Relaxed structures from a DFT study of interstitial F at the (101) twin boundary in C54 TiSi2

They can include metastable forms and reference structures, such as a clean host or a free molecule. Learned potentials proposed many of the starting structures, and made any amorphous part.

A slab (112 Si and 56 Ti atoms), relaxed in r2SCAN with the first 20 atoms held:
168
Lattice="8.228 4.885 0 -8.228 4.885 0 0 0 39.89" pbc="T T F"
Ti 1.039 1.684 16.907
Ti -5.15 4.126 16.907
Ti 3.078 4.126 16.907
Ti 1.039 6.569 16.907
Si 2.454 2.659 18.899
Ti -3.07 2.854 18.903
Si -0.406 2.855 18.904
Si -6.565 5.101 18.899
Si 1.663 5.101 18.899
Si -3.705 5.297 18.904
Ti -1.041 5.296 18.903
Si 4.523 5.297 18.904
Ti 7.187 5.296 18.903
Si 2.454 7.544 18.899
Ti -3.07 7.739 18.903
Si -0.406 7.74 18.904
Ti 1.041 1.681 20.889
Ti -5.151 4.123 20.889
Ti 3.077 4.123 20.889
Ti 1.041 6.566 20.889
Si 1.096 6.972 5.34
Si 2.816 5.796 6.299
Si -0.588 5.605 6.398
Si -0.344 0.745 6.454
Si -3.677 3.124 6.544
Si 4.629 3.195 6.535
Si -6.715 4.096 6.534
Ti -3.147 5.598 6.543
Ti 5.295 5.612 6.512
Ti -1.026 8.07 6.476
Ti -1.065 3.144 6.557
Si 1.322 3.89 6.603
Ti 1.077 6.789 8.322
Ti 1.032 1.927 8.464
Ti -5.1 4.338 8.509
Ti 3.083 4.35 8.473
Si -4.462 6.779 8.482
Si -1.79 6.779 8.532
Si 3.808 6.785 8.522
Si -1.75 1.882 8.596
Si -2.344 4.335 8.56
Si 5.894 4.337 8.573
Si 0.289 9.249 8.616
Si 0.211 4.348 8.678
Ti -1.016 0.608 10.643
Ti -3.091 3.069 10.631
Si 2.365 3.105 10.601
Ti 5.145 3.06 10.616
Si -6.466 5.546 10.598
Si -3.822 5.517 10.622
Ti -1.037 5.51 10.631
Si 4.423 5.503 10.627
Si 1.745 5.553 10.574
Si -0.288 7.926 10.638
Si 2.373 7.98 10.59
Si -0.305 3.05 10.68
Si -2.367 1.796 12.703
Si 0.324 1.791 12.724
Si -4.424 4.24 12.692
Si -1.751 4.24 12.709
Ti 1.038 4.242 12.693
Si 3.809 4.239 12.692
Si 6.48 4.235 12.707
Ti -5.144 6.683 12.703
Si -2.369 6.684 12.701
Si 0.314 6.675 12.711
Ti 3.082 6.68 12.694
Ti 1.036 9.118 12.688
Si -0.306 0.518 14.771
Si 1.761 2.949 14.791
Si -3.811 2.965 14.763
Ti -1.031 2.959 14.775
Si 4.417 2.965 14.768
Si -5.87 5.389 14.79
Ti -3.083 5.406 14.772
Si -0.305 5.404 14.768
Si 2.359 5.39 14.788
Ti 5.147 5.404 14.771
Ti -1.032 7.844 14.774
Si 1.761 7.833 14.789
Si -1.758 1.689 16.837
Si -2.354 4.131 16.835
Si 5.874 4.131 16.836
Si -1.757 6.575 16.837
Si 0.292 4.123 16.863
Si -4.403 6.565 16.863
Si 3.825 6.566 16.862
Si 0.293 9.008 16.863
Si 0.291 4.121 20.943
Si -4.402 6.564 20.943
Si 3.826 6.564 20.943
Si 0.291 9.007 20.943
Si -1.756 1.69 20.972
Si -2.354 4.132 20.973
Si 5.874 4.132 20.973
Si -1.756 6.575 20.972
Si -0.305 0.525 23.038
Si 1.761 2.939 23.003
Si -3.806 2.968 23.038
Ti -1.03 2.966 23.039
Si 4.422 2.967 23.037
Si -5.871 5.382 23.004
Ti -3.08 5.408 23.04
Si -0.305 5.409 23.037
Si 2.357 5.382 23.004
Ti 5.147 5.408 23.038
Ti -1.029 7.85 23.038
Si 1.762 7.825 23.003
Si -2.361 1.805 25.115
Si 0.313 1.788 25.108
Si -4.418 4.233 25.109
Si -1.747 4.249 25.119
Ti 1.033 4.227 25.085
Si 3.806 4.231 25.108
Si 6.476 4.249 25.112
Ti -5.141 6.672 25.086
Si -2.363 6.691 25.119
Si 0.314 6.67 25.103
Ti 3.088 6.672 25.085
Ti 1.032 9.113 25.084
Ti -1.032 0.63 27.203
Ti -3.086 3.075 27.2
Si -0.308 3.071 27.18
Si 2.375 3.061 27.174
Ti 5.149 3.077 27.21
Si -6.472 5.503 27.168
Si -3.804 5.52 27.191
Ti -1.026 5.521 27.211
Si 1.75 5.495 27.17
Si 4.429 5.512 27.182
Si 2.365 7.941 27.168
Si -0.32 7.953 27.162
Ti -5.146 4.34 29.244
Ti 1.033 6.77 29.24
Si 3.805 6.772 29.235
Si 0.302 9.198 29.203
Si -1.758 1.929 29.283
Ti 1.039 1.892 29.251
Si 0.297 4.33 29.258
Ti 3.082 4.333 29.258
Si -2.355 4.366 29.28
Si 5.853 4.38 29.309
Si -4.392 6.787 29.272
Si -1.736 6.831 29.321
Si -0.197 0.724 31.192
Si -3.88 3.177 31.291
Si 1.772 3.165 31.342
Si -5.863 5.619 31.322
Si -0.301 5.637 31.335
Si 2.321 5.608 31.314
Si 1.739 8.05 31.314
Ti -1.039 3.153 31.425
Si 4.46 3.174 31.404
Ti -3.079 5.587 31.386
Ti 5.128 5.656 31.423
Ti -1.048 8.107 31.5
Si 3.643 4.478 33.319
Si 6.903 5.424 33.299
Ti 3.058 2.011 33.401
Si -2.737 2.568 33.44
Ti -7.159 4.476 33.359
Si -4.592 4.477 33.37
Ti 1.066 4.488 33.387
Si -1.493 4.691 33.447
Si 0.341 6.925 33.394
Ti 2.979 6.91 33.378
Si 0.529 2.089 33.506
Si -2.579 6.864 33.534

A slab (1 F, 112 Si and 56 Ti atoms), relaxed in r2SCAN with the first 20 atoms held:
169
Lattice="8.228 4.885 0 -8.228 4.885 0 0 0 39.89" pbc="T T F"
Ti 1.039 1.684 16.907
Ti -5.15 4.126 16.907
Ti 3.078 4.126 16.907
Ti 1.039 6.569 16.907
Si 2.454 2.659 18.899
Ti -3.07 2.854 18.903
Si -0.406 2.855 18.904
Si -6.565 5.101 18.899
Si 1.663 5.101 18.899
Si -3.705 5.297 18.904
Ti -1.041 5.296 18.903
Si 4.523 5.297 18.904
Ti 7.187 5.296 18.903
Si 2.454 7.544 18.899
Ti -3.07 7.739 18.903
Si -0.406 7.74 18.904
Ti 1.041 1.681 20.889
Ti -5.151 4.123 20.889
Ti 3.077 4.123 20.889
Ti 1.041 6.566 20.889
Si 1.536 3.138 6.353
Si -3.586 3.261 6.379
Si -5.61 5.851 6.443
Si 1.377 8.613 6.446
Si -0.475 0.764 6.52
Ti -1.056 3.182 6.484
Si 4.449 3.211 6.491
Ti 5.183 5.648 6.527
Ti -3.049 5.659 6.498
Ti -1.137 8.082 6.506
Si -0.471 5.65 6.57
Si 2.788 6.593 6.588
Ti 3.065 4.389 8.393
Ti 1.035 1.869 8.507
Ti -5.154 4.319 8.468
Si -2.343 4.337 8.542
Si 0.346 4.341 8.482
Si -4.417 6.805 8.549
Ti 1.013 6.822 8.471
Si -1.75 1.907 8.562
Si 5.852 4.337 8.569
Si -1.794 6.78 8.569
Si 0.235 9.23 8.593
Si 3.917 6.777 8.693
Ti -1.031 0.628 10.636
Ti -3.078 3.066 10.629
Si -0.279 3.076 10.614
Si 2.376 3.11 10.574
Ti 5.145 3.059 10.64
Si -6.47 5.531 10.616
Si -3.818 5.504 10.628
Ti -1.031 5.507 10.622
Si 1.739 5.545 10.587
Si 2.354 7.979 10.613
Si 4.414 5.486 10.683
Si -0.309 7.946 10.651
Si -2.358 1.799 12.707
Si 0.309 1.799 12.692
Si -4.423 4.236 12.702
Si -1.74 4.242 12.701
Ti 1.035 4.24 12.694
Si 3.793 4.232 12.72
Si 6.478 4.237 12.706
Ti -5.142 6.684 12.692
Si -2.364 6.677 12.705
Si 0.315 6.677 12.7
Ti 3.081 6.678 12.7
Ti 1.028 9.123 12.704
Si -0.3 0.524 14.766
Si 1.759 2.946 14.787
Si -3.807 2.964 14.767
Ti -1.028 2.963 14.773
Si 4.422 2.961 14.772
Si -5.87 5.39 14.787
Ti -3.081 5.402 14.774
Si -0.303 5.407 14.766
Si 2.354 5.39 14.793
Ti 5.146 5.404 14.774
Ti -1.028 7.848 14.773
Si 1.76 7.832 14.791
Si -1.756 1.691 16.836
Si -2.354 4.132 16.837
Si 5.874 4.133 16.836
Si -1.757 6.575 16.836
Si 0.292 4.123 16.863
Si -4.404 6.565 16.864
Si 3.824 6.566 16.862
Si 0.292 9.009 16.862
Si 0.292 4.121 20.943
Si -4.402 6.564 20.944
Si 3.826 6.564 20.944
Si 0.291 9.007 20.943
Si -1.756 1.691 20.972
Si -2.355 4.132 20.973
Si 5.874 4.132 20.973
Si -1.757 6.575 20.972
Si -0.305 0.525 23.038
Si 1.76 2.94 23.004
Si -3.807 2.968 23.038
Ti -1.03 2.966 23.038
Si 4.423 2.967 23.037
Si -5.871 5.382 23.004
Ti -3.081 5.408 23.04
Si -0.305 5.409 23.037
Si 2.358 5.381 23.004
Ti 5.147 5.408 23.039
Ti -1.029 7.849 23.038
Si 1.762 7.824 23.004
Si -2.362 1.806 25.115
Si 0.312 1.789 25.106
Si -4.419 4.232 25.11
Si -1.747 4.25 25.12
Ti 1.033 4.227 25.085
Si 3.805 4.231 25.109
Si 6.475 4.249 25.11
Ti -5.141 6.673 25.086
Si -2.363 6.691 25.117
Si 0.314 6.67 25.102
Ti 3.086 6.672 25.086
Ti 1.031 9.114 25.085
Ti -1.029 0.629 27.198
Ti -3.087 3.076 27.199
Si -0.306 3.073 27.179
Si 2.376 3.065 27.174
Ti 5.151 3.075 27.21
Si -6.468 5.505 27.167
Si -3.801 5.52 27.189
Ti -1.029 5.52 27.214
Si 1.745 5.497 27.175
Si 4.428 5.512 27.184
Si -0.325 7.949 27.16
Si 2.365 7.941 27.169
Ti -5.141 4.343 29.242
Si 3.794 6.775 29.237
Si 0.315 9.204 29.186
Si -1.76 1.928 29.27
Ti 1.042 1.897 29.251
Si 0.283 4.329 29.263
Ti 3.082 4.334 29.265
Si -2.355 4.371 29.288
Si 5.858 4.379 29.296
Si -4.391 6.788 29.265
Si -1.735 6.83 29.324
Ti 1.02 6.77 29.25
Si -0.174 0.712 31.183
Si -3.851 3.163 31.306
Si -5.848 5.636 31.318
Si 2.305 5.628 31.303
Si 1.736 8.071 31.304
Ti -1.046 3.123 31.413
Si 1.766 3.17 31.355
Si 4.465 3.169 31.39
Ti -3.075 5.582 31.41
Si -0.31 5.625 31.384
Ti 5.141 5.643 31.4
Ti -1.05 8.11 31.516
Si 3.57 4.537 33.232
Si -4.582 4.441 33.309
Ti -7.116 4.512 33.342
Si 6.957 5.452 33.309
Ti 3.145 2.005 33.395
Ti 1.061 4.493 33.408
Si -2.119 6.651 33.45
Ti 2.946 6.931 33.379
Si -2.777 2.419 33.522
Si 0.337 6.978 33.464
Si 0.596 2.108 33.575
Si -1.467 4.385 33.568
F -3.193 7.135 34.658
